Relaxed point defects in Bi7Ta3O18 (C2/m)

Each is one defect in a periodic cell, named by the atoms that it adds and removes. Nearby atoms may have rearranged, and its site needn't be the most stable one. Unless it was free, the lattice is the bulk crystal's, which may come from another functional.

Ru in place of one Bi atom (Bi27O72RuTa12, charge +3, atomic moments summing to 1.9 μB), loosely relaxed in HSE06:
112
Lattice="0.4301 -7.6121 -6.6462 0.4301 7.6121 -6.6462 16.145 -3.8061 0.0061" pbc="T T T"
Ta 8.823 -1.927 -13.23
O 10.605 -2.259 -12.638
O 4.712 0.001 -12.272
Bi 2.613 0.006 -12.201
Bi 12.15 -3.785 -11.999
Bi 5.755 -1.917 -11.426
O 8.174 -1.539 -11.322
O 3.179 -2.162 -11.163
O 12.947 -1.607 -10.936
Ta 15.094 -5.71 -10.735
Ta 15.09 -1.897 -10.727
O 14.633 -3.805 -10.449
O 6.497 -3.869 -10.224
Bi 8.71 -3.792 -10.083
O 0.67 -1.855 -10.068
O 0.67 1.854 -10.074
O 11.318 -3.816 -9.983
O 10.734 0.026 -9.899
O 2.562 0.001 -9.838
Bi 8.592 0.009 -9.704
O 6.368 0.01 -9.443
Ta 2.521 -1.842 -9.166
Ta 2.52 1.843 -9.168
O 4.57 -5.455 -9.045
Bi 12.128 -5.702 -8.903
O 2.454 -3.77 -8.905
O 2.457 3.77 -8.908
O 14.37 -6.017 -8.795
Bi 12.137 -1.955 -8.839
O 14.388 -1.617 -8.779
O 14.407 1.602 -8.766
Bi 12.144 1.964 -8.833
O 8.615 -2.176 -8.553
O 4.359 -1.608 -8.594
O 4.353 1.61 -8.584
O 8.612 2.178 -8.555
O 8.591 -5.319 -8.474
Bi 5.688 -3.816 -7.931
Bi 5.69 3.833 -7.932
Ru 5.448 0.006 -7.779
O 12.916 -3.788 -7.738
Bi 15.026 -3.804 -7.571
O 1.779 -1.472 -7.46
O 1.771 1.472 -7.464
O 2.286 -6.007 -7.393
O 2.28 6.005 -7.393
Bi 14.819 -7.609 -7.224
Bi 14.847 -0.002 -7.23
O 12.756 -7.601 -7.109
O 12.787 -0.009 -7.132
O 6.452 -1.367 -6.988
O 6.456 1.362 -6.981
O 8.663 -7.61 -6.881
O 6.3 -5.842 -6.885
O 8.922 -0.001 -6.926
O 6.306 5.842 -6.887
Ta 8.383 -5.681 -6.589
Ta 8.483 -1.894 -6.579
Ta 8.497 1.897 -6.577
O 7.837 -3.747 -6.341
O 7.86 3.75 -6.33
O 10.313 -2.294 -6.186
O 4.227 0.002 -6.179
O 10.333 2.285 -6.203
O 4.403 -3.942 -6.106
O 4.404 3.951 -6.105
O 14.87 -9.853 -5.981
O 10.155 -5.33 -5.984
Bi 2.295 -3.935 -5.958
O 14.906 2.243 -5.984
Bi 2.296 3.944 -5.959
O 14.866 -5.326 -5.943
O 14.905 -2.286 -5.947
Bi 2.126 0.004 -5.899
Bi 11.696 -3.825 -5.369
Bi 11.362 0.008 -5.356
Bi 11.348 -7.621 -5.321
Bi 5.329 -5.692 -4.782
O 7.731 -6.074 -4.677
O 8.026 -1.554 -4.697
O 8.051 1.55 -4.7
O 2.751 -2.211 -4.586
O 2.75 2.21 -4.591
O 14.777 -7.593 -4.529
O 2.743 -5.451 -4.522
Bi 5.077 -1.903 -4.506
O 14.761 -0.017 -4.543
Bi 5.071 1.906 -4.505
O 12.547 -5.986 -4.278
O 12.555 -1.671 -4.328
O 12.524 1.655 -4.331
Ta 14.629 -5.711 -4.083
Ta 14.639 -1.905 -4.092
O 14.223 -3.805 -3.742
O 6.067 -3.737 -3.571
Bi 8.28 -3.813 -3.437
O 10.891 -3.791 -3.331
O 0.276 -1.782 -3.338
O 5.72 0.001 -3.337
O 0.277 1.783 -3.335
O 10.474 -0.026 -3.234
Bi 8.225 -0.004 -3.147
O 2.552 0 -2.878
Ta 2.057 -1.93 -2.615
Ta 2.06 1.933 -2.613
O 4.14 -2.152 -2.394
Bi 11.702 -1.904 -2.257
O 13.958 -1.57 -2.146
O 8.165 -2.293 -1.827
Bi 4.643 0.002 -1.394
O 12.509 -3.821 -1.088
Bi 14.6 -3.808 -0.892

Ru in place of one Bi atom (Bi27O72RuTa12, charge +2, atomic moments summing to 2.8 μB), loosely relaxed in HSE06:
112
Lattice="0.4301 -7.6121 -6.6462 0.4301 7.6121 -6.6462 16.145 -3.8061 0.0061" pbc="T T T"
Ta 8.882 -1.903 -13.229
O 10.698 -2.294 -12.698
Bi 2.543 0.002 -12.431
O 4.632 -0.006 -12.059
Bi 12.121 -3.815 -12.034
O 8.351 -1.523 -11.383
O 3.151 -2.238 -11.101
O 12.978 -1.657 -10.986
Bi 5.396 -1.836 -10.898
Ta 15.012 -5.732 -10.771
Ta 15.036 -1.886 -10.776
O 14.706 -3.808 -10.445
O 6.547 -3.928 -10.059
Bi 8.768 -3.829 -10.06
O 16.749 -5.799 -10.008
O 11.347 -3.81 -9.998
O 16.763 -1.819 -10.009
O 11.001 0.021 -9.883
O 2.331 -0.005 -9.752
Bi 8.677 0.006 -9.796
O 6.331 -0.009 -9.609
Ta 2.363 -1.86 -9.192
Ta 2.379 1.847 -9.188
O 4.547 -5.501 -9.06
Bi 12.091 -5.67 -8.872
Bi 12.117 -1.895 -8.888
O 4.372 -1.545 -8.864
O 4.378 1.538 -8.868
Bi 12.133 1.89 -8.897
O 14.355 -5.997 -8.788
O 2.449 -3.793 -8.815
O 14.356 -1.608 -8.806
O 14.394 1.59 -8.797
O 2.46 3.783 -8.817
O 8.887 -5.362 -8.513
O 8.737 -2.258 -8.496
O 8.731 2.257 -8.496
Ru 5.424 -0.007 -7.891
Bi 5.725 -4.017 -7.815
Bi 5.732 4.017 -7.81
O 12.907 -3.831 -7.735
Bi 15.004 -3.815 -7.583
O 2.306 -6.087 -7.389
O 1.892 -1.542 -7.387
O 1.897 1.525 -7.388
O 2.306 6.081 -7.388
Bi 14.833 -7.593 -7.265
Bi 14.826 -0.021 -7.25
O 6.508 -5.975 -7.187
O 12.769 -0.017 -7.184
O 12.782 -7.594 -7.127
O 6.467 -1.363 -7.134
O 6.466 1.356 -7.142
O 8.837 -7.612 -6.917
O 8.914 -0.003 -6.822
Ta 8.46 -5.705 -6.587
Ta 8.435 -1.903 -6.602
Ta 8.425 1.897 -6.601
O 7.824 -3.795 -6.402
O 7.818 3.795 -6.406
O 4.282 -0.01 -6.254
O 14.923 -9.869 -5.987
O 10.277 -5.326 -6.04
O 14.918 -5.317 -5.956
O 4.411 -3.975 -6.022
Bi 2.333 -3.861 -5.985
O 10.217 -2.256 -5.993
O 14.879 -2.288 -5.964
O 10.207 2.249 -5.988
O 14.877 2.257 -5.992
Bi 2.335 3.849 -5.984
O 4.412 3.963 -6.028
Bi 2.216 -0.009 -5.832
Bi 11.362 -7.596 -5.357
Bi 11.715 -3.801 -5.374
Bi 11.307 -0.016 -5.366
O 7.916 -6.084 -4.739
O 7.756 -1.587 -4.717
O 7.74 1.584 -4.723
O 14.735 -7.59 -4.59
O 2.709 -2.203 -4.584
O 14.739 -0.021 -4.608
O 2.697 2.194 -4.585
O 2.724 -5.391 -4.461
Bi 5.254 -1.924 -4.475
Bi 5.272 1.914 -4.471
O 12.568 -5.939 -4.328
Bi 4.974 -5.779 -4.257
O 12.556 -1.651 -4.304
O 12.536 1.623 -4.303
Ta 14.653 -5.71 -4.1
Ta 14.631 -1.896 -4.098
O 14.258 -3.804 -3.745
Bi 8.334 -3.787 -3.417
O 6.108 -3.698 -3.427
O 10.909 -3.801 -3.342
O 0.267 -1.849 -3.328
O 5.693 -0.003 -3.288
O 10.394 -0.027 -3.333
O 0.255 1.85 -3.329
Bi 8.212 -0.018 -3.101
O 2.421 -0.003 -2.951
Ta 2.081 1.928 -2.652
Ta 2.092 -1.934 -2.642
O 4.122 -2.107 -2.412
Bi 11.673 -1.933 -2.246
O 13.961 -1.584 -2.145
O 8.434 -2.24 -1.877
Bi 4.713 0.003 -1.311
O 12.496 -3.773 -1.095
Bi 14.571 -3.798 -0.942
O 6.071 -1.633 -0.532

Ru in place of one Bi atom (Bi27O72RuTa12, charge +1, atomic moments summing to 1.9 μB), loosely relaxed in HSE06:
112
Lattice="0.4301 -7.6121 -6.6462 0.4301 7.6121 -6.6462 16.145 -3.8061 0.0061" pbc="T T T"
Ta 8.871 -1.917 -13.219
O 10.683 -2.309 -12.672
Bi 2.537 0.023 -12.451
O 4.625 -0.019 -12.082
Bi 12.099 -3.844 -12.032
O 8.329 -1.532 -11.371
O 3.16 -2.246 -11.094
O 12.999 -1.669 -11.002
Bi 5.397 -1.812 -10.918
Ta 15.017 -5.736 -10.776
Ta 15.058 -1.891 -10.782
O 14.719 -3.811 -10.464
O 6.569 -3.937 -10.08
Bi 8.764 -3.848 -10.071
O 16.756 -5.79 -10.009
O 11.357 -3.829 -9.992
O 16.772 -1.825 -9.996
O 11.069 0.009 -9.851
O 2.348 0.004 -9.75
Bi 8.617 -0.002 -9.8
O 6.354 0.016 -9.662
Ta 2.376 -1.849 -9.198
Ta 2.413 1.86 -9.199
O 4.536 -5.488 -9.061
Bi 12.117 -5.657 -8.877
Bi 12.138 -1.869 -8.898
O 4.398 -1.521 -8.868
O 4.415 1.566 -8.903
Bi 12.135 1.863 -8.912
O 14.375 -6.003 -8.791
O 2.442 -3.781 -8.822
O 14.369 -1.606 -8.816
O 14.386 1.587 -8.799
O 2.435 3.79 -8.823
O 8.893 -5.362 -8.497
O 8.706 -2.278 -8.48
O 8.705 2.251 -8.481
Ru 5.391 0.015 -7.895
Bi 5.703 4.034 -7.86
Bi 5.722 -4.023 -7.85
O 12.931 -3.856 -7.729
Bi 15.023 -3.822 -7.572
O 2.292 -6.083 -7.397
O 1.923 -1.53 -7.39
O 1.989 1.535 -7.385
O 2.244 6.103 -7.389
Bi 14.848 -7.596 -7.259
O 6.512 -5.98 -7.186
O 12.759 -0.039 -7.211
Bi 14.819 -0.023 -7.248
O 12.802 -7.594 -7.093
O 6.43 1.367 -7.077
O 6.442 -1.439 -6.971
O 8.842 -7.622 -6.908
O 8.892 -0.01 -6.801
Ta 8.452 -5.715 -6.58
Ta 8.357 -1.902 -6.625
Ta 8.383 1.892 -6.615
O 7.847 -3.811 -6.359
O 7.822 3.792 -6.376
O 4.397 -3.882 -6.08
O 4.308 -0.077 -6.136
O 4.394 3.955 -6.067
O 14.969 -9.867 -5.992
O 10.265 -5.337 -6.011
O 14.953 -5.33 -5.961
Bi 2.325 -3.829 -5.983
O 14.891 -2.284 -5.972
O 10.166 2.235 -5.956
O 14.88 2.25 -6.002
Bi 2.323 3.847 -5.993
O 10.187 -2.227 -5.942
Bi 2.234 -0.004 -5.794
Bi 11.378 -7.597 -5.351
Bi 11.675 -3.768 -5.38
Bi 11.251 -0.045 -5.369
O 7.895 -6.103 -4.73
Bi 5.369 -1.858 -4.679
O 7.706 1.584 -4.687
O 14.745 -7.592 -4.594
O 2.651 -2.191 -4.577
O 7.742 -1.613 -4.65
O 14.748 -0.023 -4.622
O 2.643 2.205 -4.588
O 2.741 -5.365 -4.469
Bi 5.343 1.892 -4.544
O 12.576 -5.947 -4.334
Bi 5.021 -5.781 -4.27
O 12.557 -1.649 -4.308
O 12.549 1.623 -4.3
Ta 14.661 -5.707 -4.101
Ta 14.636 -1.899 -4.099
O 14.24 -3.804 -3.767
O 6.115 -3.726 -3.452
Bi 8.307 -3.779 -3.43
O 10.36 -0.031 -3.36
O 10.927 -3.794 -3.336
O 0.242 -1.827 -3.305
O 5.699 0.007 -3.323
O 0.236 1.84 -3.311
Bi 8.201 -0.026 -3.05
O 2.431 0.007 -2.959
Ta 2.094 1.943 -2.662
Ta 2.105 -1.927 -2.643
O 4.083 -2.102 -2.354
Bi 11.687 -1.952 -2.245
O 13.958 -1.579 -2.152
O 8.432 -2.253 -1.86
Bi 4.708 -0.006 -1.356
O 12.505 -3.748 -1.078
Bi 14.579 -3.805 -0.947
O 6.074 -1.626 -0.535

Ru in place of one Bi atom (Bi27O72RuTa12, atomic moments summing to 1 μB), loosely relaxed in HSE06:
112
Lattice="0.4301 -7.6121 -6.6462 0.4301 7.6121 -6.6462 16.145 -3.8061 0.0061" pbc="T T T"
Ta 8.903 -1.913 -13.232
O 10.742 -2.278 -12.702
Bi 2.496 0.001 -12.429
O 4.588 -0.005 -12.149
Bi 12.124 -3.84 -12.043
O 8.378 -1.526 -11.375
O 3.163 -2.281 -11.11
O 13 -1.65 -10.982
Bi 5.435 -1.815 -10.931
Ta 15.028 -5.727 -10.756
Ta 15.058 -1.892 -10.764
O 14.682 -3.809 -10.439
O 6.544 -3.867 -10.104
Bi 8.716 -3.842 -10.102
O 16.767 -5.711 -10.013
O 11.374 -3.811 -10
O 16.778 -1.912 -9.998
O 11.048 0.01 -9.86
O 2.425 -0.004 -9.764
O 6.339 -0.001 -9.762
Bi 8.596 0 -9.802
Ta 2.418 -1.858 -9.207
Ta 2.433 1.849 -9.199
Bi 12.099 -5.652 -8.882
O 4.434 -5.477 -8.882
Bi 12.129 -1.877 -8.913
O 4.435 -1.598 -8.92
O 4.443 1.592 -8.914
Bi 12.131 1.875 -8.918
O 14.378 -6.008 -8.784
O 2.345 -3.782 -8.849
O 14.374 -1.595 -8.803
O 14.393 1.592 -8.793
O 2.354 3.773 -8.844
O 8.903 -5.336 -8.497
O 8.651 -2.258 -8.476
O 8.646 2.251 -8.476
Bi 5.726 -4.038 -7.899
Ru 5.372 -0.006 -7.906
Bi 5.732 4.036 -7.89
O 12.929 -3.844 -7.739
Bi 15.012 -3.814 -7.576
O 2.111 -6.094 -7.384
O 2.019 -1.526 -7.384
O 2.025 1.51 -7.381
O 2.114 6.083 -7.377
Bi 14.835 -7.607 -7.259
O 6.554 -5.983 -7.208
O 12.762 -0.008 -7.188
Bi 14.817 -0.002 -7.24
O 12.79 -7.602 -7.11
O 8.883 -7.615 -6.9
O 6.426 -1.436 -6.891
O 6.425 1.422 -6.886
O 8.897 -0.004 -6.792
Ta 8.475 -5.704 -6.59
Ta 8.393 -1.905 -6.618
Ta 8.391 1.896 -6.618
O 7.894 -3.808 -6.314
O 7.892 3.801 -6.313
O 4.369 -3.799 -6.14
O 4.371 3.805 -6.138
O 14.926 -9.871 -5.984
O 10.312 -5.343 -6.043
O 14.93 -5.328 -5.966
Bi 2.308 -3.784 -5.953
O 14.869 -2.279 -5.974
O 10.219 -2.237 -5.983
O 4.321 -0.007 -6.024
O 10.215 2.231 -5.982
O 14.857 2.259 -5.99
Bi 2.309 3.779 -5.958
Bi 2.224 -0.008 -5.738
Bi 11.357 -7.602 -5.356
Bi 11.704 -3.773 -5.387
Bi 11.264 -0.01 -5.366
Bi 5.392 -1.833 -4.819
Bi 5.399 1.824 -4.813
O 7.935 -6.092 -4.733
O 14.779 -7.598 -4.566
O 2.662 -2.162 -4.552
O 7.783 -1.608 -4.64
O 14.769 -0.013 -4.588
O 7.78 1.602 -4.64
O 2.657 2.155 -4.556
O 2.737 -5.339 -4.463
O 12.578 -5.956 -4.325
Bi 5.015 -5.8 -4.283
O 12.549 -1.634 -4.294
O 12.544 1.614 -4.287
Ta 14.656 -5.705 -4.101
Ta 14.63 -1.899 -4.096
O 14.228 -3.803 -3.761
O 6.109 -3.756 -3.461
Bi 8.283 -3.777 -3.456
O 10.934 -3.802 -3.35
O 5.694 -0.003 -3.388
O 0.239 -1.802 -3.335
O 10.36 -0.011 -3.339
O 0.227 1.809 -3.35
Bi 8.188 -0.009 -3.049
O 2.436 -0.004 -2.901
Ta 2.081 -1.935 -2.593
Ta 2.07 1.929 -2.604
Bi 11.671 -1.953 -2.251
O 4.011 -2.14 -2.231
O 13.962 -1.584 -2.143
O 8.457 -2.28 -1.854
Bi 4.735 0.001 -1.41
O 12.498 -3.757 -1.097
Bi 14.57 -3.798 -0.945
O 6.12 -1.629 -0.549

Ru in place of one Bi atom (Bi27O72RuTa12, charge -1), relaxed in HSE06:
112
Lattice="0.4301 -7.6121 -6.6462 0.4301 7.6121 -6.6462 16.145 -3.8061 0.0061" pbc="T T T"
Ta 8.929 -1.891 -13.258
O 10.778 -2.254 -12.7
Bi 2.503 -0.046 -12.383
O 4.585 -0.005 -12.194
Bi 12.147 -3.841 -12.067
O 8.393 -1.513 -11.397
O 3.086 -2.205 -11.205
Bi 5.441 -1.782 -10.972
O 12.996 -1.605 -10.932
Ta 15.027 -5.713 -10.717
Ta 15.055 -1.892 -10.73
O 14.651 -3.8 -10.387
Bi 8.73 -3.852 -10.135
O 6.534 -3.845 -10.123
O 16.777 -5.64 -10.015
O 11.337 -3.807 -10.001
O 0.651 1.835 -10.023
O 10.933 -0.004 -9.866
O 6.24 0.007 -9.85
Bi 8.579 0.003 -9.789
O 2.568 -0.011 -9.749
Ta 2.448 -1.876 -9.215
Ta 2.462 1.852 -9.191
O 4.465 -5.414 -9.063
O 4.447 -1.869 -8.96
Bi 12.061 -5.657 -8.874
O 2.271 -3.801 -8.908
Bi 12.101 -1.891 -8.923
O 4.454 1.807 -8.928
Bi 12.036 1.894 -8.888
O 14.379 -1.589 -8.761
O 2.269 3.764 -8.801
O 14.376 -6.001 -8.748
O 14.348 1.6 -8.746
O 8.927 -5.337 -8.517
O 8.669 -2.252 -8.485
O 8.903 2.254 -8.495
Bi 5.72 -3.879 -7.897
Ru 5.371 0.003 -7.917
Bi 5.707 3.948 -7.894
O 12.905 -3.819 -7.731
Bi 14.984 -3.81 -7.549
O 2.185 -6.103 -7.406
O 2.029 -1.547 -7.398
O 2.007 1.47 -7.394
O 2.1 6.026 -7.34
Bi 14.803 -7.613 -7.231
O 6.579 -6.019 -7.23
O 12.717 0.011 -7.161
Bi 14.773 0.025 -7.229
O 12.756 -7.598 -7.11
O 6.597 1.437 -7.063
O 8.933 -7.603 -6.902
O 6.416 -1.558 -6.9
O 8.968 -0.023 -6.797
Ta 8.446 -5.688 -6.596
Ta 8.418 -1.89 -6.627
Ta 8.349 1.895 -6.625
O 7.881 -3.817 -6.34
O 7.969 3.809 -6.34
O 4.318 -3.783 -6.203
O 10.327 -5.349 -6.071
O 10.392 2.179 -6.08
O 4.272 3.798 -6.145
Bi 2.22 3.868 -6.061
O 14.879 -9.871 -5.955
Bi 2.269 -3.819 -5.977
O 10.195 -2.293 -5.951
O 4.328 -0.017 -5.968
O 14.821 2.266 -5.954
O 14.893 -5.307 -5.914
O 14.83 -2.281 -5.937
Bi 2.218 -0.035 -5.775
Bi 11.311 -7.594 -5.355
Bi 11.692 -3.786 -5.386
Bi 11.212 0.1 -5.4
Bi 5.461 -1.728 -4.841
O 7.969 -6.085 -4.733
O 7.757 -1.531 -4.67
O 8.056 1.621 -4.647
O 2.683 2.138 -4.598
O 14.787 -7.597 -4.516
O 2.705 -5.346 -4.495
O 2.557 -2.222 -4.539
O 14.781 -0.007 -4.511
Bi 4.999 1.965 -4.534
O 12.547 -5.965 -4.281
Bi 5.017 -5.747 -4.291
O 12.537 1.617 -4.262
O 12.563 -1.656 -4.239
Ta 14.622 -5.705 -4.052
Ta 14.582 -1.898 -4.075
O 14.219 -3.803 -3.693
O 6.131 -3.845 -3.363
Bi 8.327 -3.812 -3.405
O 5.673 0.055 -3.376
O 0.232 1.769 -3.354
O 16.336 -5.6 -3.258
O 10.896 -3.803 -3.344
O 10.389 0.016 -3.28
Bi 8.201 0.073 -3.069
O 2.413 -0.028 -2.911
Ta 2.076 -1.947 -2.613
Ta 2.019 1.907 -2.608
Bi 11.616 -1.925 -2.257
O 3.979 -2.187 -2.206
O 13.975 -1.594 -2.086
O 8.543 -2.275 -1.854
Bi 4.784 -0.015 -1.354
O 12.454 -3.772 -1.087
Bi 14.529 -3.792 -0.942
O 6.162 -1.607 -0.597

Ru in place of one Bi atom (Bi27O72RuTa12, charge -2, atomic moments summing to 1 μB), relaxed in HSE06:
112
Lattice="0.4301 -7.6121 -6.6462 0.4301 7.6121 -6.6462 16.145 -3.8061 0.0061" pbc="T T T"
Ta 8.919 -1.869 -13.256
O 10.798 -2.268 -12.768
Bi 2.478 -0.064 -12.386
O 4.564 0.043 -12.306
Bi 12.198 -3.759 -12.002
O 8.478 -1.535 -11.372
O 2.994 -2.201 -11.228
Bi 5.376 -1.996 -11.006
O 13.011 -1.599 -10.895
Ta 15.013 -5.706 -10.684
Ta 15.057 -1.897 -10.704
O 14.625 -3.792 -10.339
Bi 8.736 -3.75 -10.063
O 6.574 -3.749 -10.075
O 16.78 -5.549 -10.001
O 11.343 -3.766 -9.958
O 6.12 -0.166 -9.982
O 0.669 1.73 -9.963
O 10.813 0.141 -9.899
Bi 8.465 0.023 -9.805
O 2.764 -0.045 -9.592
Ta 2.409 -1.94 -9.189
Ta 2.452 1.827 -9.161
O 4.359 -2.318 -9.046
Bi 12.011 -5.67 -8.905
O 2.082 -3.84 -8.859
Bi 11.678 1.949 -8.882
O 4.358 -5.415 -8.818
Bi 12.133 -1.884 -8.82
O 4.486 1.968 -8.791
O 2.222 3.76 -8.842
O 14.409 -5.97 -8.688
O 14.402 -1.568 -8.721
O 14.549 1.617 -8.689
O 8.955 -5.254 -8.47
O 8.698 -2.203 -8.513
O 9.502 2.36 -8.472
Bi 5.614 -3.895 -7.979
O 7.117 1.58 -7.9
Bi 5.684 3.845 -7.942
O 12.913 -3.715 -7.701
Bi 14.996 -3.829 -7.527
O 1.958 -1.572 -7.384
Ru 5.525 0.463 -7.411
O 2.08 6.072 -7.39
O 2.045 -6.072 -7.323
O 6.613 -6.028 -7.266
O 1.987 1.485 -7.347
Bi 14.802 -7.579 -7.205
Bi 14.788 0.052 -7.212
O 12.746 -7.606 -7.11
O 12.725 -0.031 -7.119
O 8.956 -7.573 -6.884
O 6.68 -1.143 -6.752
O 9.194 0.022 -6.791
Ta 8.616 1.94 -6.709
Ta 8.456 -5.659 -6.6
Ta 8.425 -1.827 -6.607
O 8.032 3.82 -6.462
O 8.013 -3.742 -6.266
O 4.23 -3.825 -6.201
O 10.464 -2.225 -6.227
O 4.239 3.767 -6.188
O 10.329 -5.375 -5.988
Bi 2.194 -3.952 -6.005
Bi 2.198 3.741 -5.98
O 14.881 -9.888 -5.902
O 14.816 -5.329 -5.902
O 14.89 -2.32 -5.866
O 4.114 -0.147 -5.93
O 10.406 2.239 -5.929
O 14.793 2.267 -5.919
Bi 2.039 -0.046 -5.742
Bi 11.742 -3.76 -5.421
Bi 11.26 -0.053 -5.397
Bi 11.301 -7.554 -5.328
Bi 5.433 1.588 -4.972
O 7.767 1.547 -4.921
O 7.844 -6.059 -4.752
O 2.645 -2.22 -4.557
O 8.348 -1.613 -4.589
O 14.847 -7.609 -4.451
Bi 4.944 -2.021 -4.536
O 2.48 2.147 -4.535
O 2.694 -5.42 -4.449
O 14.808 -0.009 -4.42
Bi 5.005 -5.95 -4.278
O 12.567 -6.032 -4.239
O 12.548 -1.673 -4.235
O 12.57 1.631 -4.197
Ta 14.543 -5.72 -4.008
Ta 14.609 -1.912 -4.028
O 14.17 -3.823 -3.64
Bi 8.352 -3.674 -3.508
O 10.843 -3.77 -3.392
O 6.121 -3.701 -3.402
O 0.26 -1.746 -3.402
O 5.705 -0.138 -3.445
O 16.304 -2.141 -3.229
O 10.411 0.143 -3.208
Bi 8.246 -0.054 -3.063
O 2.431 -0.026 -2.878
Ta 1.981 -1.951 -2.59
Ta 2.031 1.889 -2.588
O 4.005 -2.244 -2.377
Bi 11.66 -1.91 -2.178
O 13.921 -1.571 -2.063
O 8.529 -2.114 -1.927
Bi 4.82 0.009 -1.357
Bi 14.502 -3.835 -0.955
O 12.417 -3.712 -1.042
O 6.18 -1.576 -0.547

Ru in place of one Bi atom (Bi27O72RuTa12, charge -3), loosely relaxed in HSE06:
112
Lattice="0.4301 -7.6121 -6.6462 0.4301 7.6121 -6.6462 16.145 -3.8061 0.0061" pbc="T T T"
Ta 8.878 -1.903 -13.25
O 10.744 -2.301 -12.729
Bi 2.486 -0.053 -12.38
O 4.567 0.028 -12.291
Bi 12.14 -3.801 -12.019
O 8.397 -1.624 -11.372
O 2.972 -2.187 -11.24
Bi 5.384 -1.994 -11.04
O 13.011 -1.603 -10.894
Ta 15.008 -5.701 -10.678
Ta 15.044 -1.898 -10.696
O 14.625 -3.79 -10.321
Bi 8.735 -3.784 -10.081
O 6.58 -3.741 -10.069
O 16.772 -5.534 -9.999
O 11.333 -3.762 -9.953
O 6.152 -0.195 -10.009
O 10.872 0.105 -9.864
O 0.666 1.737 -9.944
Bi 8.425 -0.014 -9.792
O 2.77 -0.033 -9.595
Ta 2.417 -1.935 -9.198
Ta 2.459 1.839 -9.176
O 4.353 -2.333 -9.076
Bi 11.998 -5.669 -8.893
O 2.058 -3.825 -8.863
Bi 11.7 1.956 -8.858
O 4.335 -5.397 -8.805
Bi 12.101 -1.87 -8.831
O 4.524 1.985 -8.804
O 2.231 3.773 -8.845
O 14.4 -5.978 -8.691
O 14.388 -1.554 -8.713
O 14.555 1.618 -8.696
O 8.69 -2.243 -8.506
O 8.996 -5.286 -8.449
O 9.594 2.417 -8.414
O 7.297 1.572 -8.247
Bi 5.61 -3.895 -7.997
Bi 5.665 3.827 -7.943
O 12.911 -3.731 -7.696
Bi 14.984 -3.82 -7.527
O 1.989 -1.556 -7.389
Ru 5.722 0.627 -7.353
O 2.068 6.089 -7.397
O 2.04 -6.059 -7.321
O 6.619 -6.027 -7.298
O 2.036 1.508 -7.348
Bi 14.79 -7.577 -7.205
Bi 14.763 0.063 -7.211
O 12.738 -7.589 -7.097
O 12.699 0.024 -7.117
O 8.925 -7.61 -6.837
O 9.195 0.01 -6.818
Ta 8.509 1.875 -6.752
O 6.752 -1.071 -6.726
Ta 8.445 -5.684 -6.597
Ta 8.448 -1.869 -6.599
O 7.956 3.756 -6.464
O 7.991 -3.766 -6.269
O 10.475 -2.236 -6.274
O 4.234 -3.818 -6.21
O 4.21 3.795 -6.208
O 10.308 -5.386 -5.95
Bi 2.202 -3.942 -6
Bi 2.171 3.752 -5.99
O 14.885 -9.891 -5.891
O 14.84 -5.328 -5.908
O 14.882 -2.31 -5.865
O 4.145 -0.117 -5.875
O 10.338 2.204 -5.913
O 14.787 2.274 -5.913
Bi 2.08 -0.034 -5.741
Bi 11.738 -3.762 -5.423
Bi 11.215 0 -5.403
Bi 11.299 -7.557 -5.307
Bi 5.462 1.63 -5.01
O 7.855 1.528 -4.818
O 7.799 -6.091 -4.749
O 2.652 -2.215 -4.559
O 8.403 -1.638 -4.581
Bi 4.955 -1.989 -4.542
O 2.447 2.184 -4.53
O 14.849 -7.611 -4.45
O 2.703 -5.4 -4.442
O 14.8 -0.004 -4.409
O 12.58 -6.031 -4.271
Bi 5.065 -5.927 -4.252
O 12.543 -1.679 -4.232
O 12.553 1.644 -4.202
Ta 14.547 -5.719 -4.018
Ta 14.595 -1.911 -4.025
O 14.162 -3.825 -3.648
O 10.839 -3.756 -3.402
O 6.096 -3.717 -3.429
Bi 8.351 -3.722 -3.447
O 0.263 -1.742 -3.412
O 5.773 -0.192 -3.398
O 16.284 -2.143 -3.212
O 10.442 0.118 -3.188
Bi 8.223 -0.03 -3.111
O 2.427 -0.011 -2.888
Ta 1.985 -1.937 -2.592
Ta 2.023 1.903 -2.586
O 3.998 -2.218 -2.372
Bi 11.635 -1.9 -2.203
O 13.905 -1.571 -2.055
O 8.484 -2.176 -1.896
Bi 4.82 -0.004 -1.378
O 12.407 -3.719 -1.035
Bi 14.486 -3.822 -0.948
O 6.141 -1.581 -0.516
